Relaxed point defects in Sr2Pt7Ga12 (P-6)

Each is one defect in a periodic cell, named by the atoms that it adds and removes. Nearby atoms may have rearranged, and its site needn't be the most stable one. Unless it was free, the lattice is the bulk crystal's, which may come from another functional.

One Sr vacancy (Ga36Pt21Sr5), relaxed in r2SCAN:
62
Lattice="-10.1126 0 0 5.0563 -8.7577 0 0 0 12.4466" pbc="T T T"
Ga 2.25 -7.218 0
Ga -2.32 -7.098 0
Pt 0 -5.838 0
Ga -4.494 -5.343 0
Pt -7.041 -4.826 0
Pt -2.412 -3.685 0
Ga 0.069 -3.2 0
Ga -7.437 -2.195 0
Ga -3.239 -1.22 0
Pt -5.715 -0.247 0
Ga -6.227 -6.355 2.042
Sr -5.056 -2.919 2.043
Ga -1.496 -2.215 2.042
Ga -7.446 -0.188 2.042
Pt 2.603 -8.645 2.071
Ga 0.237 -7.715 2.059
Pt -3.733 -6.69 2.071
Ga -1.743 -5.105 2.059
Ga 1.507 -4.696 2.059
Pt 1.129 -2.18 2.071
Pt 0 -5.838 4.121
Ga -4.489 -5.291 4.126
Pt -7.04 -4.841 4.146
Pt -2.4 -3.676 4.146
Ga -7.394 -2.225 4.126
Ga -3.286 -1.242 4.126
Pt -5.729 -0.241 4.146
Sr 0 0 4.135
Ga 2.165 -7.207 4.152
Ga -2.268 -7.03 4.152
Ga 0.102 -3.279 4.152
Pt 2.554 -8.681 6.223
Ga 0.212 -7.695 6.223
Pt -3.739 -6.629 6.223
Ga -6.25 -6.328 6.223
Ga -1.713 -5.094 6.223
Ga 1.502 -4.727 6.223
Sr -5.056 -2.919 6.223
Ga -1.507 -2.248 6.223
Pt 1.185 -2.206 6.223
Ga -7.412 -0.181 6.223
Ga 2.165 -7.207 8.295
Ga -2.268 -7.03 8.295
Pt 0 -5.838 8.326
Ga -4.489 -5.291 8.321
Pt -7.04 -4.841 8.3
Pt -2.4 -3.676 8.3
Ga 0.102 -3.279 8.295
Ga -7.394 -2.225 8.321
Ga -3.286 -1.242 8.321
Pt -5.729 -0.241 8.3
Sr 0 0 8.311
Pt 2.603 -8.645 10.375
Ga 0.237 -7.715 10.388
Pt -3.733 -6.69 10.375
Ga -6.227 -6.355 10.404
Ga -1.743 -5.105 10.388
Ga 1.507 -4.696 10.388
Sr -5.056 -2.919 10.404
Ga -1.496 -2.215 10.404
Pt 1.129 -2.18 10.375
Ga -7.446 -0.188 10.404

One Pt vacancy (Ga36Pt20Sr6), relaxed in r2SCAN:
62
Lattice="-10.1126 0 0 5.0563 -8.7577 0 0 0 12.4466" pbc="T T T"
Pt -0.525 -8.744 0
Ga 1.876 -7.212 0
Ga -2.128 -6.776 0
Ga -4.634 -5.307 0
Pt 2.778 -4.841 0
Pt -2.253 -3.931 0
Ga 0.252 -3.527 0
Ga -7.335 -2.091 0
Ga -3.2 -1.36 0
Sr 0 0 0
Pt 2.569 -8.692 2.035
Pt -3.755 -6.636 2.035
Ga -6.29 -6.326 2.023
Ga -1.488 -2.284 2.023
Pt 1.187 -2.187 2.035
Ga -7.39 -0.147 2.023
Sr -5.056 -2.919 2.083
Ga 0.208 -7.738 2.202
Ga -1.749 -5.069 2.202
Ga 1.541 -4.709 2.202
Pt 0 -5.838 4.033
Ga 2.197 -7.211 4.142
Ga -2.287 -7.055 4.142
Ga -4.443 -5.287 4.147
Ga 0.09 -3.25 4.142
Ga -7.413 -2.266 4.147
Ga -3.312 -1.205 4.147
Sr 0 0 4.094
Pt -6.975 -4.857 4.201
Pt -2.419 -3.612 4.201
Pt -5.775 -0.288 4.201
Pt 2.575 -8.657 6.223
Ga 0.218 -7.667 6.223
Pt -3.729 -6.66 6.223
Ga -6.219 -6.359 6.223
Ga -1.693 -5.113 6.223
Ga 1.474 -4.735 6.223
Sr -5.056 -2.919 6.223
Ga -1.496 -2.207 6.223
Pt 1.153 -2.199 6.223
Ga -7.453 -0.193 6.223
Pt -6.975 -4.857 8.245
Pt -2.419 -3.612 8.245
Pt -5.775 -0.288 8.245
Ga 2.197 -7.211 8.305
Ga -2.287 -7.055 8.305
Ga -4.443 -5.287 8.3
Ga 0.09 -3.25 8.305
Ga -7.413 -2.266 8.3
Ga -3.312 -1.205 8.3
Pt 0 -5.838 8.414
Sr 0 0 8.353
Ga 0.208 -7.738 10.244
Ga -1.749 -5.069 10.244
Ga 1.541 -4.709 10.244
Pt 2.569 -8.692 10.412
Pt -3.755 -6.636 10.412
Ga -6.29 -6.326 10.423
Sr -5.056 -2.919 10.364
Ga -1.488 -2.284 10.423
Pt 1.187 -2.187 10.412
Ga -7.39 -0.147 10.423

One Ga vacancy (Ga35Pt21Sr6), relaxed in r2SCAN:
62
Lattice="-10.1126 0 0 5.0563 -8.7577 0 0 0 12.4466" pbc="T T T"
Ga -4.509 -5.276 0.018
Pt -7.054 -4.819 0.046
Ga 0.044 -3.338 0.011
Ga -7.411 -2.218 0.008
Pt -5.741 -0.221 0.043
Ga -2.206 -6.85 0.109
Sr -10.082 -0.004 0.057
Pt 2.526 -8.702 2.074
Ga 0.193 -7.531 2.074
Pt -3.752 -6.599 2.074
Ga -6.268 -6.312 2.074
Ga 1.289 -4.835 2.074
Sr -5.071 -2.902 2.074
Ga -1.633 -2.386 2.074
Pt 1.141 -2.269 2.074
Ga -7.439 -0.16 2.074
Ga -2.206 -6.85 4.04
Ga -4.509 -5.276 4.131
Pt -7.054 -4.819 4.103
Ga 0.044 -3.338 4.138
Ga -7.411 -2.218 4.141
Pt -5.741 -0.221 4.106
Sr -10.082 -0.004 4.092
Ga 2.228 -7.234 4.152
Pt -2.466 -3.691 4.201
Ga -3.306 -1.248 4.165
Pt 0.102 -5.876 4.315
Pt 2.615 -8.68 6.234
Ga 0.237 -7.777 6.225
Pt -3.715 -6.637 6.202
Ga -6.228 -6.317 6.205
Ga -1.661 -5.128 6.233
Ga 1.555 -4.684 6.232
Sr -5.076 -2.914 6.227
Ga -1.505 -2.263 6.211
Pt 1.162 -2.175 6.207
Ga -7.413 -0.143 6.16
Sr -5.024 -8.741 8.298
Ga 2.169 -7.213 8.298
Ga -2.255 -7.023 8.298
Pt 0.015 -5.836 8.298
Ga -4.463 -5.282 8.298
Pt -7.02 -4.852 8.298
Pt -2.374 -3.679 8.298
Ga 0.13 -3.274 8.298
Ga -7.405 -2.211 8.298
Ga -3.28 -1.248 8.298
Pt -5.744 -0.248 8.298
Pt 2.615 -8.68 10.362
Ga 0.237 -7.777 10.37
Pt -3.715 -6.637 10.393
Ga -6.228 -6.317 10.391
Ga -1.661 -5.128 10.363
Ga 1.555 -4.684 10.364
Sr -5.076 -2.914 10.368
Ga -1.505 -2.263 10.384
Pt 1.162 -2.175 10.388
Ga -7.413 -0.143 10.436
Pt 0.102 -5.876 12.28
Ga 2.228 -7.234 12.443
Pt -2.466 -3.691 12.395
Ga -3.306 -1.248 12.43

One interstitial H atom (Ga24HPt14Sr4), relaxed in r2SCAN with the lattice free:
43
Lattice="0 0 -8.329 -5.0683 -8.7149 0 -5.1112 8.7398 0" pbc="T T T"
Ga -4.529 -5.242 -8.328
Pt -7.068 -4.79 -8.328
Pt -2.33 -3.767 -8.328
Ga -7.515 -2.189 -8.328
H -4.748 -1.367 -8.328
Ga -2.966 -1.312 -8.328
Pt -5.956 -0.107 -8.328
Sr -10.143 0.066 -8.328
Ga -2.909 1.543 -8.328
Ga -7.453 1.885 -8.328
Pt -5.07 2.915 -8.328
Ga -4.97 5.486 -8.328
Sr -5.079 -2.847 -6.261
Ga -4.85 1.088 -6.258
Ga -6.283 -6.274 -6.239
Ga -1.478 -2.253 -6.204
Ga -7.481 -0.122 -6.21
Pt -2.493 0.083 -6.249
Pt -8.879 2.16 -6.22
Ga -6.792 3.649 -6.2
Ga -3.577 4.044 -6.247
Pt -3.936 6.572 -6.226
Sr -5.068 -8.692 -4.163
Ga -4.539 -5.228 -4.163
Pt -7.093 -4.769 -4.163
Pt -2.428 -3.653 -4.163
Ga -7.429 -2.155 -4.163
Ga -3.281 -1.215 -4.163
Pt -5.715 -0.188 -4.163
Ga -2.894 1.547 -4.163
Ga -7.386 1.759 -4.163
Pt -5.083 2.912 -4.163
Ga -4.982 5.467 -4.163
Ga -6.283 -6.274 -2.087
Sr -5.079 -2.847 -2.065
Ga -1.478 -2.253 -2.122
Ga -7.481 -0.122 -2.116
Pt -2.493 0.083 -2.077
Ga -4.85 1.088 -2.068
Pt -8.879 2.16 -2.106
Ga -6.792 3.649 -2.126
Ga -3.577 4.044 -2.079
Pt -3.936 6.572 -2.101

One interstitial He atom (Ga48HePt28Sr8), relaxed in r2SCAN with the lattice free:
85
Lattice="5.0634 8.7692 0 5.0629 -8.7689 0 0 0 -16.6133" pbc="T T T"
Ga 7.24 1.536 -16.6
Ga 2.782 1.739 -16.601
Ga 5.188 5.499 -16.6
Ga 3.857 -6.302 -14.537
Sr 5.07 -2.922 -14.537
Ga 8.604 -2.283 -14.537
Ga 2.75 -0.181 -14.537
He 0.01 0 -14.537
Pt 7.54 0.039 -14.537
Ga 5.253 1.111 -14.537
Pt 1.338 2.231 -14.537
Ga 3.418 3.667 -14.537
Ga 6.542 3.985 -14.537
Pt 6.337 6.504 -14.537
Ga 7.24 1.536 -12.474
Ga 2.782 1.739 -12.472
Ga 5.188 5.499 -12.473
Ga 5.617 -5.286 -12.44
Pt 3.063 -4.836 -12.449
Pt 7.731 -3.703 -12.45
Ga 2.748 -2.213 -12.439
Ga 6.845 -1.266 -12.441
Pt 4.415 -0.227 -12.446
Pt 5.07 2.924 -12.433
Sr 0.006 0.001 -12.349
Ga 3.86 -6.328 -10.376
Sr 5.071 -2.921 -10.365
Ga 8.625 -2.266 -10.376
Ga 2.724 -0.171 -10.374
Pt 7.641 0.074 -10.376
Ga 5.296 1.086 -10.376
Pt 1.315 2.122 -10.376
Ga 3.362 3.65 -10.377
Ga 6.55 4.04 -10.378
Pt 6.252 6.576 -10.376
Ga 5.625 -5.301 -8.3
Pt 3.067 -4.836 -8.305
Pt 7.728 -3.698 -8.305
Ga 2.731 -2.213 -8.301
Ga 6.853 -1.251 -8.3
Pt 4.413 -0.232 -8.305
Sr 0.006 0.001 -8.294
Ga 7.238 1.547 -8.304
Ga 2.793 1.736 -8.304
Pt 5.07 2.924 -8.292
Ga 5.179 5.489 -8.304
Ga 3.864 -6.333 -6.23
Sr 5.07 -2.922 -6.23
Ga 8.627 -2.261 -6.23
Ga 2.718 -0.172 -6.23
Pt 7.645 0.076 -6.23
Ga 5.293 1.076 -6.23
Pt 1.315 2.119 -6.23
Ga 3.359 3.656 -6.23
Ga 6.559 4.041 -6.23
Pt 6.25 6.578 -6.23
Ga 5.625 -5.301 -4.16
Pt 3.067 -4.836 -4.155
Pt 7.728 -3.698 -4.155
Ga 2.731 -2.213 -4.159
Ga 6.853 -1.251 -4.16
Pt 4.413 -0.232 -4.155
Sr 0.006 0.001 -4.166
Ga 7.238 1.547 -4.156
Ga 2.793 1.736 -4.156
Pt 5.07 2.924 -4.168
Ga 5.179 5.489 -4.156
Ga 3.86 -6.328 -2.084
Sr 5.071 -2.921 -2.095
Ga 8.625 -2.266 -2.084
Ga 2.724 -0.171 -2.086
Pt 7.641 0.074 -2.083
Ga 5.296 1.086 -2.084
Pt 1.315 2.122 -2.084
Ga 3.362 3.65 -2.083
Ga 6.55 4.04 -2.082
Pt 6.252 6.576 -2.084
Sr 0.006 0.001 -0.111
Ga 5.617 -5.286 -0.02
Pt 3.063 -4.836 -0.011
Pt 7.731 -3.703 -0.01
Ga 2.748 -2.213 -0.021
Ga 6.845 -1.266 -0.019
Pt 4.415 -0.227 -0.014
Pt 5.07 2.924 -0.027

One interstitial C atom (CGa48Pt28Sr8), relaxed in r2SCAN with the lattice free:
85
Lattice="5.0448 8.7378 0 5.0448 -8.7378 0 0 0 -16.801" pbc="T T T"
Ga 3.831 -6.35 -14.705
Sr 5.046 -2.916 -14.705
Ga 8.628 -2.251 -14.705
Ga 2.68 -0.146 -14.705
Pt 7.571 0.046 -14.705
Ga 5.219 0.942 -14.705
Pt 1.304 2.154 -14.705
C 5.046 2.909 -14.705
Ga 3.256 3.744 -14.705
Ga 6.663 4.042 -14.705
Pt 6.263 6.528 -14.705
Ga 5.637 -5.275 -12.579
Pt 3.086 -4.862 -12.573
Pt 7.711 -3.641 -12.573
Ga 2.708 -2.248 -12.579
Ga 6.794 -1.225 -12.579
Pt 4.341 -0.245 -12.573
Sr 0.001 -0.003 -12.609
Ga 7.189 1.502 -12.576
Ga 2.755 1.757 -12.576
Ga 5.194 5.469 -12.576
Pt 5.046 2.909 -12.273
Ga 3.85 -6.328 -10.488
Sr 5.046 -2.916 -10.478
Ga 8.599 -2.246 -10.488
Ga 2.689 -0.174 -10.488
Pt 7.623 0.072 -10.467
Ga 5.268 1.013 -10.472
Pt 1.3 2.096 -10.467
Ga 3.292 3.665 -10.472
Ga 6.578 4.05 -10.472
Pt 6.215 6.56 -10.467
Ga 5.597 -5.281 -8.388
Pt 3.051 -4.838 -8.398
Pt 7.708 -3.683 -8.398
Ga 2.722 -2.211 -8.388
Ga 6.819 -1.256 -8.388
Pt 4.379 -0.227 -8.398
Sr 0.001 -0.003 -8.379
Ga 7.192 1.524 -8.387
Ga 2.773 1.744 -8.387
Ga 5.173 5.46 -8.387
Pt 5.046 2.909 -8.293
Ga 3.842 -6.319 -6.304
Sr 5.046 -2.916 -6.304
Ga 8.595 -2.257 -6.304
Ga 2.701 -0.172 -6.304
Pt 7.611 0.066 -6.304
Ga 5.265 1.029 -6.304
Pt 1.301 2.11 -6.304
Ga 3.308 3.66 -6.304
Ga 6.565 4.039 -6.304
Pt 6.226 6.552 -6.304
Pt 5.046 2.909 -4.315
Ga 5.597 -5.281 -4.22
Pt 3.051 -4.838 -4.21
Pt 7.708 -3.683 -4.21
Ga 2.722 -2.211 -4.22
Ga 6.819 -1.256 -4.22
Pt 4.379 -0.227 -4.21
Sr 0.001 -0.003 -4.229
Ga 7.192 1.524 -4.221
Ga 2.773 1.744 -4.221
Ga 5.173 5.46 -4.221
Ga 3.85 -6.328 -2.12
Sr 5.046 -2.916 -2.13
Ga 8.599 -2.246 -2.12
Ga 2.689 -0.174 -2.12
Pt 7.623 0.072 -2.141
Ga 5.268 1.013 -2.136
Pt 1.3 2.096 -2.141
Ga 3.292 3.665 -2.136
Ga 6.578 4.05 -2.136
Pt 6.215 6.56 -2.141
Pt 5.046 2.909 -0.335
Ga 5.637 -5.275 -0.029
Pt 3.086 -4.862 -0.035
Pt 7.711 -3.641 -0.035
Ga 2.708 -2.248 -0.029
Ga 6.794 -1.225 -0.029
Pt 4.341 -0.245 -0.035
Sr 0.001 -0.003 0.001
Ga 7.189 1.502 -0.032
Ga 2.756 1.757 -0.032
Ga 5.194 5.469 -0.032

One interstitial Li atom (Ga48LiPt28Sr8), relaxed in r2SCAN with the lattice free:
85
Lattice="-5.0317 -8.8015 0 -10.0967 0.0187 0 0 -0.0001 -16.7265" pbc="T T T"
Ga -7.946 -7.254 -16.676
Pt -7.02 -4.878 -16.684
Pt -7.274 -8.716 -14.639
Pt -13.723 -6.75 -14.639
Li -10.875 -6.695 -14.639
Ga -6.162 -6.369 -14.639
Ga -8.811 -4.894 -14.639
Ga -12.45 -4.665 -14.639
Sr -5.191 -3.081 -14.639
Pt -8.836 -2.312 -14.639
Ga -1.341 -2.235 -14.639
Ga -7.441 -0.208 -14.639
Ga -4.634 -0.031 -14.639
Ga -7.946 -7.254 -12.603
Pt -7.02 -4.878 -12.595
Ga -12.303 -6.995 -12.46
Ga -4.462 -5.35 -12.535
Ga -9.962 -3.272 -12.498
Ga -7.381 -2.243 -12.485
Ga -3.219 -1.241 -12.526
Pt -5.734 -0.234 -12.464
Sr -10.031 0.013 -12.484
Pt -2.394 -3.636 -12.416
Pt -10.03 -5.803 -12.283
Pt -7.518 -8.674 -10.464
Ga -6.24 -6.343 -10.468
Ga -9.853 -7.679 -10.415
Pt -13.822 -6.618 -10.434
Ga -11.771 -5.085 -10.389
Ga -8.497 -4.656 -10.437
Sr -5.029 -2.927 -10.429
Ga -1.48 -2.212 -10.391
Pt -8.92 -2.149 -10.413
Ga -7.389 -0.141 -10.407
Ga -7.92 -7.222 -8.357
Ga -12.347 -7.026 -8.357
Pt -7.02 -4.835 -8.365
Ga -3.257 -1.211 -8.357
Sr -5.029 -8.768 -8.349
Pt -10.08 -5.822 -8.303
Ga -4.47 -5.296 -8.344
Pt -2.386 -3.672 -8.342
Ga -9.966 -3.255 -8.341
Ga -7.364 -2.189 -8.349
Pt -5.687 -0.195 -8.344
Pt -7.499 -8.683 -6.276
Ga -9.845 -7.677 -6.276
Pt -13.809 -6.652 -6.276
Ga -6.219 -6.325 -6.276
Ga -11.807 -5.08 -6.276
Ga -8.558 -4.689 -6.276
Sr -5.028 -2.901 -6.276
Pt -8.907 -2.158 -6.276
Ga -1.494 -2.226 -6.276
Ga -7.383 -0.14 -6.276
Sr -5.029 -8.768 -4.203
Ga -7.92 -7.222 -4.195
Ga -12.347 -7.026 -4.195
Pt -10.08 -5.822 -4.249
Ga -4.47 -5.296 -4.208
Pt -7.02 -4.835 -4.187
Pt -2.386 -3.672 -4.21
Ga -9.966 -3.255 -4.211
Ga -7.364 -2.189 -4.203
Ga -3.257 -1.211 -4.195
Pt -5.687 -0.195 -4.208
Ga -11.771 -5.085 -2.163
Ga -1.48 -2.212 -2.161
Pt -7.518 -8.674 -2.088
Ga -9.853 -7.679 -2.137
Pt -13.822 -6.618 -2.118
Ga -6.24 -6.343 -2.084
Ga -8.497 -4.655 -2.115
Sr -5.029 -2.927 -2.123
Pt -8.92 -2.149 -2.139
Ga -7.389 -0.141 -2.145
Pt -10.03 -5.803 -0.269
Ga -12.303 -6.995 -0.092
Pt -2.394 -3.636 -0.136
Ga -9.962 -3.272 -0.054
Ga -7.381 -2.243 -0.067
Pt -5.734 -0.234 -0.088
Sr -10.031 0.013 -0.069
Ga -4.462 -5.35 -0.017
Ga -3.219 -1.241 -0.026

One interstitial F atom (FGa48Pt28Sr8), relaxed in r2SCAN with the lattice free:
85
Lattice="-5.0446 -8.7381 0.0014 -10.1871 0.0564 -0.0076 -0.0128 0.0101 -16.6218" pbc="T T T"
Sr -15.132 -8.611 -16.619
Ga -7.949 -7.205 -16.611
Ga -9.959 -3.211 -16.616
F -4.626 -1.774 -16.613
Ga -2.735 -1.389 -16.618
Pt -10.018 -5.778 -16.51
Ga -9.925 -7.657 -14.583
Pt -7.548 -8.671 -14.539
Pt -13.942 -6.521 -14.487
Ga -6.271 -6.29 -14.541
Ga -8.64 -4.65 -14.514
Sr -5.089 -2.883 -14.537
Ga -1.469 -2.284 -14.465
Pt -9.027 -2.119 -14.475
Ga -7.523 -0.077 -14.469
Ga -11.823 -5.047 -14.423
Ga -7.969 -7.171 -12.481
Pt -7.078 -4.78 -12.467
Ga -7.434 -2.15 -12.452
Ga -3.296 -1.212 -12.454
Pt -5.726 -0.173 -12.469
Sr -5.056 -8.713 -12.425
Ga -12.43 -6.95 -12.446
Pt -10.141 -5.781 -12.426
Ga -4.521 -5.24 -12.418
Pt -2.431 -3.647 -12.403
Ga -10.072 -3.219 -12.405
Pt -7.557 -8.621 -10.383
Ga -9.907 -7.604 -10.385
Pt -13.925 -6.557 -10.383
Ga -6.267 -6.273 -10.385
Ga -11.871 -5.029 -10.368
Ga -8.636 -4.648 -10.379
Sr -5.096 -2.855 -10.371
Ga -1.511 -2.214 -10.359
Pt -8.984 -2.11 -10.37
Ga -7.44 -0.106 -10.38
Sr -5.057 -8.705 -8.309
Ga -7.976 -7.146 -8.313
Ga -12.443 -6.942 -8.313
Pt -10.155 -5.755 -8.301
Ga -4.501 -5.243 -8.311
Pt -7.068 -4.775 -8.304
Pt -2.41 -3.644 -8.308
Ga -10.076 -3.195 -8.313
Ga -7.434 -2.147 -8.313
Ga -3.306 -1.195 -8.31
Pt -5.749 -0.151 -8.304
Ga -11.86 -5.037 -6.258
Ga -1.507 -2.2 -6.273
Pt -8.984 -2.11 -6.256
Pt -7.561 -8.611 -6.239
Ga -9.91 -7.59 -6.223
Pt -13.927 -6.549 -6.248
Ga -6.269 -6.271 -6.229
Ga -8.636 -4.648 -6.229
Sr -5.102 -2.855 -6.249
Ga -7.446 -0.106 -6.249
Pt -2.451 -3.62 -4.255
Sr -5.063 -8.723 -4.192
Ga -12.438 -6.962 -4.186
Ga -4.526 -5.24 -4.195
Ga -10.083 -3.224 -4.227
Ga -7.441 -2.157 -4.172
Ga -3.309 -1.195 -4.168
Pt -5.734 -0.177 -4.154
Ga -7.967 -7.171 -4.133
Pt -10.149 -5.787 -4.127
Pt -7.085 -4.78 -4.136
Ga -11.921 -5.003 -2.252
Pt -13.962 -6.55 -2.15
Ga -1.467 -2.278 -2.161
Ga -7.533 -0.096 -2.173
Pt -7.556 -8.673 -2.069
Ga -6.28 -6.297 -2.074
Ga -8.683 -4.688 -2.076
Sr -5.088 -2.874 -2.079
Pt -9.031 -2.146 -2.145
Ga -9.925 -7.611 -2.028
Pt -11.261 -8.592 -0.021
Ga -12.52 -6.548 -0.021
Ga -4.55 -5.26 -0.002
Pt -7.06 -4.791 -0.003
Pt -12.354 -3.849 -0.017
Ga -7.536 -2.124 -0.003

One interstitial N atom (Ga48NPt28Sr8), relaxed in r2SCAN with the lattice free:
85
Lattice="5.0203 8.6954 0 5.0203 -8.6954 -0.0001 0 0.0001 -16.97" pbc="T T T"
Sr 0.001 -0.003 -16.955
N 5.022 2.895 -15.182
Pt 7.496 0.05 -14.857
Pt 1.32 2.175 -14.857
Pt 6.248 6.461 -14.857
Ga 3.805 -6.324 -14.848
Sr 5.022 -2.902 -14.844
Ga 8.593 -2.244 -14.848
Ga 2.666 -0.137 -14.848
Ga 5.173 0.989 -14.839
Ga 3.295 3.717 -14.839
Ga 6.597 3.98 -14.839
Sr 0.001 -0.003 -12.766
Ga 5.55 -5.256 -12.698
Pt 2.997 -4.839 -12.703
Pt 7.712 -3.687 -12.703
Ga 2.718 -2.182 -12.698
Ga 6.796 -1.267 -12.698
Pt 4.356 -0.179 -12.703
Ga 7.095 1.468 -12.693
Ga 2.749 1.813 -12.693
Ga 5.221 5.404 -12.693
Pt 5.022 2.895 -12.207
Ga 3.818 -6.302 -10.611
Sr 5.022 -2.902 -10.581
Ga 8.568 -2.243 -10.611
Ga 2.678 -0.159 -10.611
Pt 7.6 0.065 -10.585
Pt 1.281 2.078 -10.585
Pt 6.184 6.543 -10.585
Ga 5.242 0.965 -10.508
Ga 3.24 3.669 -10.508
Ga 6.583 4.051 -10.508
Ga 5.596 -5.252 -8.478
Pt 3.078 -4.835 -8.469
Pt 7.668 -3.618 -8.469
Ga 2.699 -2.224 -8.478
Ga 6.77 -1.229 -8.478
Pt 4.319 -0.252 -8.469
Sr 0.001 -0.003 -8.459
Ga 7.169 1.501 -8.472
Ga 2.74 1.732 -8.472
Ga 5.155 5.452 -8.472
Pt 5.022 2.895 -8.406
Sr 5.022 -2.902 -6.37
Pt 7.57 0.059 -6.364
Ga 5.231 1.013 -6.412
Pt 1.291 2.106 -6.364
Ga 3.287 3.655 -6.412
Ga 6.547 4.018 -6.412
Pt 6.204 6.52 -6.364
Ga 3.817 -6.297 -6.349
Ga 8.565 -2.248 -6.349
Ga 2.684 -0.16 -6.349
Pt 5.022 2.895 -4.522
Ga 5.538 -5.26 -4.265
Pt 2.993 -4.815 -4.251
Pt 7.693 -3.702 -4.251
Ga 2.721 -2.17 -4.265
Ga 6.805 -1.275 -4.265
Pt 4.378 -0.188 -4.251
Sr 0.001 -0.003 -4.266
Ga 7.124 1.489 -4.265
Ga 2.753 1.777 -4.265
Ga 5.188 5.419 -4.265
Sr 5.022 -2.902 -2.165
Pt 7.583 0.06 -2.163
Ga 5.233 0.995 -2.157
Pt 1.285 2.094 -2.163
Ga 3.27 3.662 -2.157
Ga 6.561 4.028 -2.157
Pt 6.196 6.531 -2.163
Ga 3.815 -6.298 -2.143
Ga 8.566 -2.248 -2.143
Ga 2.683 -0.159 -2.143
Pt 5.022 2.895 -0.424
Ga 5.595 -5.234 -0.033
Pt 3.058 -4.842 -0.016
Pt 7.684 -3.633 -0.016
Ga 2.715 -2.233 -0.033
Ga 6.754 -1.239 -0.033
Pt 4.324 -0.231 -0.016
Ga 7.148 1.475 -0.047
Ga 2.729 1.764 -0.047
Ga 5.188 5.446 -0.047

One interstitial Cl atom (ClGa48Pt28Sr8), relaxed in r2SCAN with the lattice free:
85
Lattice="5.0534 8.7527 0 5.0534 -8.7527 0 0 0.0001 -16.9796" pbc="T T T"
Ga 3.855 -6.442 -14.848
Sr 5.045 -2.938 -14.848
Ga 8.673 -2.217 -14.848
Ga 2.605 -0.157 -14.848
Pt 7.622 0.069 -14.848
Ga 5.215 0.337 -14.848
Pt 1.307 2.079 -14.847
Cl 5.045 2.897 -14.847
Ga 2.743 4.028 -14.847
Ga 7.176 4.324 -14.847
Pt 6.205 6.543 -14.847
Ga 5.64 -5.32 -12.669
Ga 2.684 -2.263 -12.669
Ga 6.81 -1.232 -12.669
Ga 7.172 1.5 -12.65
Ga 2.771 1.752 -12.65
Ga 5.19 5.438 -12.65
Sr 5.045 8.732 -12.667
Pt 3.108 -4.902 -12.613
Pt 7.713 -3.634 -12.613
Pt 4.313 -0.28 -12.613
Pt 5.045 2.897 -12.158
Ga 3.854 -6.362 -10.536
Sr 5.045 -2.939 -10.546
Ga 8.604 -2.258 -10.536
Ga 2.675 -0.196 -10.536
Pt 7.634 0.063 -10.546
Ga 5.265 0.94 -10.507
Pt 1.295 2.071 -10.546
Ga 3.24 3.685 -10.507
Ga 6.629 4.066 -10.507
Pt 6.204 6.556 -10.546
Ga 5.602 -5.316 -8.451
Ga 2.707 -2.233 -8.451
Ga 6.825 -1.267 -8.451
Pt 3.055 -4.862 -8.436
Pt 7.705 -3.7 -8.436
Pt 4.373 -0.254 -8.436
Ga 7.192 1.508 -8.448
Ga 2.768 1.731 -8.448
Ga 5.173 5.451 -8.447
Sr 5.045 8.732 -8.43
Pt 5.045 2.897 -8.316
Ga 3.851 -6.347 -6.358
Sr 5.045 -2.939 -6.358
Ga 8.593 -2.268 -6.358
Ga 2.689 -0.2 -6.358
Pt 7.61 0.059 -6.358
Ga 5.264 1.017 -6.358
Pt 1.304 2.094 -6.358
Ga 3.307 3.647 -6.358
Ga 6.562 4.026 -6.358
Pt 6.22 6.537 -6.358
Pt 5.045 2.897 -4.399
Ga 5.602 -5.316 -4.264
Pt 3.055 -4.862 -4.279
Pt 7.705 -3.7 -4.279
Ga 2.707 -2.233 -4.264
Ga 6.825 -1.267 -4.264
Pt 4.373 -0.254 -4.279
Ga 7.192 1.508 -4.268
Ga 2.768 1.731 -4.268
Ga 5.173 5.451 -4.268
Sr 5.045 8.732 -4.285
Ga 3.854 -6.362 -2.18
Sr 5.045 -2.939 -2.169
Ga 8.604 -2.258 -2.18
Ga 2.675 -0.196 -2.18
Pt 7.634 0.063 -2.169
Ga 5.265 0.939 -2.208
Pt 1.295 2.071 -2.169
Ga 3.24 3.685 -2.208
Ga 6.629 4.066 -2.208
Pt 6.204 6.556 -2.169
Pt 5.045 2.897 -0.558
Pt 3.108 -4.902 -0.102
Pt 7.713 -3.634 -0.102
Pt 4.313 -0.28 -0.102
Ga 7.172 1.5 -0.065
Ga 2.771 1.752 -0.065
Ga 5.19 5.438 -0.065
Ga 5.64 -5.321 -0.046
Ga 2.684 -2.263 -0.046
Ga 6.81 -1.232 -0.046
Sr 5.045 8.732 -0.048
